Relaxed structures: amorphous Fe60B20Co12Ni8

A learned potential made each cell by melting and quenching, and DFT then relaxed it at 0 K.

A cell of the glass, with its volume free (20 B, 12 Co, 60 Fe and 8 Ni atoms), relaxed in r2SCAN:
100
Lattice="10.1575 0 0 0 10.1575 0 0 0 10.1575" pbc="T T T"
Fe 1.252 6.971 0.043
Ni 9.179 2.456 0.114
Fe 3.606 5.152 0.073
Fe 3.544 0.314 0.175
Fe 1.911 3.065 0.156
Fe 8.862 6.577 0.237
Fe 0.786 0.884 0.328
Fe 7.703 4.505 0.342
Fe 6.691 2.382 0.57
Fe 0.162 4.664 0.564
Fe 7.369 8.376 0.571
Fe 4.329 2.8 0.728
B 5.56 4.72 0.854
Fe 9.75 8.904 0.879
Fe 5.894 0.206 1.006
Co 5.089 8.191 1.168
B 1.969 5.326 1.27
B 4.86 6.262 1.41
Fe 1.83 9.064 1.734
B 8.271 3.006 1.805
Fe 2.98 7.024 1.859
Co 8.428 0.764 1.991
B 4.358 1.188 2.011
Fe 6.862 6.243 2.014
B 8.646 7.5 2.078
Fe 2.341 1.454 2.202
B 0.411 0.352 2.33
Fe 0.137 2.547 2.282
Ni 3.86 4.859 2.43
Fe 0.531 6.728 2.415
Fe 6.374 3.799 2.531
Co 9.01 4.772 2.567
Fe 4.039 9.482 2.78
Fe 6.931 8.671 3.004
Fe 1.52 4.39 3.07
Fe 6.014 1.115 3.226
Co 9.488 9.038 3.209
Fe 4.207 2.778 3.366
B 2.502 8.138 3.519
Fe 4.785 7.334 3.629
Fe 7.938 2.425 3.748
Co 8.535 6.866 3.924
B 6.633 6.503 4.045
Fe 9.865 1.071 4.193
B 5.45 9.413 4.331
Fe 1.778 10.069 4.285
Fe 2.09 2.406 4.403
Fe 5.241 5.01 4.404
Fe 2.668 6.262 4.388
B 6.014 3.07 4.536
B 3.212 4.276 4.481
Fe 9.981 3.45 4.619
Fe 7.696 4.684 4.581
Fe 4.134 0.822 4.746
Fe 7.513 0.067 4.806
Fe 0.248 5.746 4.784
Co 0.789 7.999 4.786
B 8.692 8.457 4.949
Fe 3.472 8.619 5.395
Fe 4.134 2.966 5.89
Co 6.239 1.686 6.012
Co 6.852 6.688 6.044
Fe 1.745 4.254 6.145
Co 9.507 9.892 6.131
B 2.725 0.633 6.204
Fe 8.605 2.195 6.189
Fe 0.929 1.819 6.336
B 7.718 8.687 6.344
Fe 5.729 9.445 6.399
Fe 4.13 5.287 6.451
Fe 6.433 4.029 6.555
Fe 9.032 4.677 6.57
Fe 9.439 7.307 6.574
Fe 2.071 6.835 6.721
B 4.319 0.989 6.87
Fe 1.377 9.309 6.921
Fe 4.757 7.48 7.387
Fe 7.584 0.265 7.523
B 5.895 5.797 7.692
Co 3.612 9.44 7.85
B 1.543 2.988 8.024
Fe 9.898 1.157 8.25
B 0.925 7.733 8.223
Fe 7.336 7.789 8.188
Ni 2.363 1.21 8.284
Fe 3.596 3.306 8.268
Ni 7.74 5.411 8.334
Fe 7.669 2.709 8.369
Co 9.949 3.689 8.419
Co 2.027 5.053 8.439
B 4.155 5.757 8.429
Ni 10.044 6.08 8.427
Fe 5.381 1.455 8.63
Ni 9.425 8.833 8.633
Fe 5.667 4.083 8.97
Fe 5.607 9.153 9.075
Ni 1.634 9.223 9.324
Fe 3.499 7.606 9.559
Ni 5.832 6.454 9.7
Fe 7.968 0.413 9.809

A cell of the glass, with its volume free (20 B, 12 Co, 60 Fe and 8 Ni atoms), relaxed in r2SCAN:
100
Lattice="10.1317 0 0 0 10.1317 0 0 0 10.1317" pbc="T T T"
Co 0.2 8.014 0.022
Fe 7.869 1.204 0.096
B 5.86 2.087 0.115
Fe 7.461 3.576 0.07
Fe 4.746 3.92 0.125
Fe 10.068 5.052 0.108
Fe 2.1 3.296 0.389
B 3.648 9.764 0.417
Fe 4.381 7.7 0.467
Fe 5.728 0.08 0.638
B 1.402 6.62 0.634
Ni 6.358 6.07 0.652
Fe 8.314 9.149 0.687
Fe 1.919 0.899 0.905
B 4.407 5.677 1.201
Co 8.707 6.841 1.53
Fe 2.198 8.729 1.482
B 0.131 9.32 1.509
Ni 9.704 3.032 1.575
Fe 4.263 1.92 1.755
Ni 6.585 8.155 1.79
Fe 9.215 0.862 2.105
Fe 6.807 2.314 2.147
Co 2.816 6.566 2.089
Fe 8.256 4.686 2.22
Fe 0.934 5.078 2.225
Fe 3.316 4.2 2.341
Fe 5.801 4.568 2.4
Fe 4.546 9.229 2.423
B 6.982 10.117 2.386
Co 0.577 7.462 2.627
Co 1.571 2.479 2.677
Fe 4.99 6.827 2.892
Fe 8.622 8.701 3.175
Ni 2.986 0.429 3.373
B 8.669 2.684 3.384
Fe 0.847 9.792 3.361
Co 7.182 6.572 3.556
B 3.335 2.351 3.663
Fe 5.376 0.897 3.939
Fe 7.719 1.005 4.028
Ni 10.088 3.902 4.007
Fe 4.978 3.298 4.144
Fe 2.926 8.153 4.086
Fe 9.297 6.128 4.187
Fe 6.357 8.772 4.282
Fe 7.278 3.944 4.442
B 5.753 5.413 4.445
Fe 3.727 5.563 4.379
Ni 10.095 1.511 4.459
B 1.899 1.691 4.525
Fe 1.519 6.118 4.528
B 9.131 9.898 4.899
Fe 2.369 3.77 4.955
B 8.123 7.702 5.13
Fe 0.286 8.221 5.102
Ni 4.958 7.133 5.581
Co 1.861 10.043 5.595
Fe 3.632 1.681 5.677
Fe 8.648 2.746 5.822
Co 7.204 5.795 5.935
Fe 6.028 2.097 6.123
Fe 4.751 9.677 6.143
Co 7.338 0.245 6.164
Fe 5.056 4.514 6.31
Fe 0.17 4.747 6.276
B 8.789 8.884 6.35
B 1.018 6.727 6.425
Fe 1.327 2.343 6.496
Fe 2.712 7.975 6.593
Fe 9.782 0.672 6.843
B 7.083 3.877 6.799
Fe 2.767 5.447 6.898
Fe 9.049 6.857 6.862
Fe 6.733 8.114 6.932
B 4.47 1.269 7.541
B 9.805 2.909 7.493
Fe 0.519 8.64 7.592
Co 2.392 0.376 7.834
Fe 3.334 3.081 7.849
Co 7.991 2.047 7.973
Fe 4.5 6.925 8.026
Fe 8.66 4.495 8.159
Fe 6.25 0.523 8.347
Fe 5.759 3.054 8.308
B 4.426 4.816 8.307
Fe 6.526 5.582 8.333
Fe 1.196 4.006 8.371
Fe 0.868 6.341 8.43
Fe 8.408 9.4 8.357
Fe 4.358 9.339 8.555
B 1.776 1.918 8.979
Co 8.485 7.057 9.11
Fe 2.407 8.221 9.216
Fe 6.409 8.195 9.377
Ni 9.91 2.461 9.468
Fe 0.204 0.163 9.562
Fe 3.951 1.488 9.56
Fe 2.944 5.506 9.747
B 8.084 5.452 10.107

A cell of the glass, with its volume free (20 B, 12 Co, 60 Fe and 8 Ni atoms), relaxed in r2SCAN:
100
Lattice="10.1269 0 0 0 10.1269 0 0 0 10.1269" pbc="T T T"
Fe 6.917 2.675 0.02
B 8.662 1.319 0.142
Fe 0.595 1.156 0.38
B 4.894 2.929 0.512
Ni 9.26 6.185 0.495
Fe 3.237 4.178 0.613
Fe 6.55 6.474 0.638
B 1.031 9.335 0.715
Fe 2.594 8.03 0.8
B 7.112 8.388 0.869
Fe 9.21 3.388 0.964
B 7.399 4.599 1.133
Fe 9.049 9.371 1.099
Fe 4.963 8.606 1.163
Fe 5.406 1.138 1.343
B 7.5 1.226 1.403
Fe 3.1 0.254 1.462
Fe 1.05 5.024 1.532
Fe 5.257 4.723 1.906
Fe 1.799 2.378 1.987
Fe 3.294 6.323 2.213
Fe 0.679 7.575 2.205
Fe 9.254 1.392 2.514
Fe 8.122 7.481 2.46
Fe 7.092 2.889 2.597
B 2.868 4.352 2.621
B 6.934 5.616 2.614
Fe 6.921 9.737 2.576
Co 1.085 9.97 2.609
Co 4.291 2.727 2.694
Ni 8.825 5.073 2.69
B 4.798 9.85 2.894
Fe 3.202 8.517 3.146
Ni 0.282 3.529 3.328
Fe 5.523 7.219 3.282
B 9.698 6.621 3.717
Co 9.332 9.077 3.81
Fe 1.582 5.845 3.855
Fe 3.173 0.856 3.955
Fe 5.759 1.258 4.091
Fe 2.345 3.185 4.203
Fe 4.083 5.116 4.254
Fe 6.294 4.4 4.391
Fe 0.523 1.25 4.485
Ni 8.069 0.908 4.57
Fe 7.813 6.247 4.557
Fe 8.54 3.241 4.653
Fe 7.124 8.652 4.774
Co 1.723 9.209 4.853
Fe 4.774 9.149 5.008
Fe 3.081 7.179 5.247
Fe 9.932 5.162 5.337
Fe 4.431 2.926 5.373
B 0.566 3.181 5.399
Fe 0.021 7.61 5.558
Fe 5.688 6.672 5.752
B 6.592 0.321 5.89
Co 2.5 4.549 6.007
Co 6.802 2.554 6.122
Fe 2.172 1.861 6.178
Co 9.465 1.891 6.535
B 1.307 6.063 6.473
Fe 8.459 9.627 6.542
Ni 4.869 1.001 6.56
Fe 7.751 4.809 6.621
Ni 7.931 7.267 6.726
B 4.369 7.967 6.723
Co 0.62 9.932 6.737
Fe 3.124 9.689 6.786
Fe 5.302 4.531 6.936
Fe 1.641 7.847 7.348
Co 6.139 8.95 7.321
Fe 0.626 3.972 7.389
Fe 3.439 6.15 7.469
B 9.65 8.278 7.616
Fe 7.204 1.14 7.932
Fe 9.737 6.189 7.912
B 3.35 1.39 7.962
B 6.997 3.384 8.093
Fe 3.06 3.603 8.129
Co 6.003 6.594 8.186
Co 1.279 1.602 8.259
Co 5.125 2.552 8.337
Fe 9.083 2.698 8.708
Fe 4.179 8.222 8.689
Fe 9.469 0.018 8.757
Fe 4.827 0.236 9.068
B 2.45 7.44 9.082
Fe 8.087 7.843 9.082
Fe 2.242 9.757 9.138
Ni 7.865 4.897 9.158
Fe 1.638 5.65 9.313
B 9.869 4.647 9.372
Fe 5.529 4.564 9.502
Fe 0.433 7.903 9.53
B 6.076 8.282 9.499
Ni 1.173 3.357 9.807
Fe 3.178 1.908 9.986
Fe 4.026 6.283 10.017
Fe 7.028 10.092 9.971

A cell of the glass, with its volume free (20 B, 12 Co, 60 Fe and 8 Ni atoms), relaxed in r2SCAN:
100
Lattice="10.1157 0 0 0 10.1157 0 0 0 10.1157" pbc="T T T"
Fe 4.734 9.072 0.104
Co 2.622 4.942 0.174
Fe 5.191 4.946 0.329
Fe 3.475 7.068 0.315
B 1.259 3.394 0.48
Fe 8.681 7.068 0.522
Ni 8.26 0.83 0.622
Fe 1.097 1.347 0.747
Fe 0.243 5.197 0.672
Fe 9.934 9.249 0.713
Co 5.586 1.268 0.798
Fe 3.365 2.802 1.227
Fe 6.339 7.249 1.247
Fe 9.219 3.254 1.508
B 8.022 8.787 1.464
Ni 7.659 5.027 1.608
Fe 2.306 9.052 1.704
B 4.094 0.051 1.857
Fe 5.671 3.385 2.028
Fe 6.201 9.53 2.203
B 0.598 0.09 2.308
Fe 3.801 5.014 2.34
Fe 1.942 6.395 2.287
Co 4.31 7.779 2.403
Fe 1.524 3.765 2.477
Fe 0.206 7.923 2.542
Fe 7.481 1.836 2.595
Fe 2.373 1.249 2.883
Fe 9.748 5.395 2.935
Ni 8.749 9.869 2.995
Co 4.823 1.477 3.067
Fe 5.982 5.631 3.154
Fe 7.985 7.363 3.195
Fe 10.113 1.919 3.279
B 8.45 3.338 3.74
Fe 3.955 9.552 3.985
Co 3.886 3.43 4.204
Ni 2.373 7.747 4.176
Fe 1.041 9.679 4.191
Fe 6.483 0.325 4.345
B 1.793 2.847 4.332
Fe 6.405 3.074 4.325
Co 2.059 5.092 4.433
Co 6.051 8.051 4.433
B 9.447 8.459 4.367
Fe 4.194 6.321 4.458
Fe 7.926 5.315 4.568
B 7.986 9.214 4.839
Fe 10.087 3.866 4.879
Fe 0.285 6.696 4.916
Fe 8.563 1.376 5.15
B 4.988 1.548 5.1
Fe 3.027 1.317 5.283
Co 0.752 1.488 5.514
Co 5.671 4.889 5.601
B 3.854 8.061 5.647
B 3.73 4.774 5.843
Fe 8.295 7.447 5.852
Fe 9.773 9.455 6.236
Fe 7.685 3.542 6.275
B 0.904 5.159 6.277
Fe 2.205 9.303 6.277
Co 4.864 9.706 6.305
Ni 6.49 1.478 6.396
Fe 2.229 3.492 6.413
Fe 2.63 6.452 6.426
B 7.182 5.782 6.518
Fe 5.552 7.136 6.607
Fe 4.678 2.984 6.735
Fe 7.241 9.363 6.845
Fe 9.135 5.483 6.972
Fe 10.024 3.226 7.165
Fe 0.763 7.483 7.365
Ni 3.318 1.061 7.694
Fe 0.87 0.996 7.771
Fe 3.649 8.226 7.904
B 6.516 2.618 8.039
Fe 3.856 5.067 8.029
Fe 8.316 1.148 8.074
B 5.712 8.689 8.106
B 8.146 3.273 8.24
Fe 6.415 4.721 8.166
Fe 7.564 7.01 8.247
Fe 1.123 5.098 8.382
Fe 5.598 0.679 8.511
Fe 9.275 8.814 8.526
B 2.475 6.666 8.616
Fe 2.242 2.91 8.783
B 9.636 6.557 8.822
Fe 5.399 6.92 9.112
Ni 4.721 2.889 9.168
Fe 1.839 9.296 9.16
Co 8.664 4.856 9.327
B 9.861 0.55 9.431
Fe 9.796 2.663 9.438
Fe 7.13 9.114 9.651
B 7.028 5.789 9.947
Co 3.317 0.823 10.035
Ni 1.05 7.228 10.024
Fe 7.137 2.978 10.11
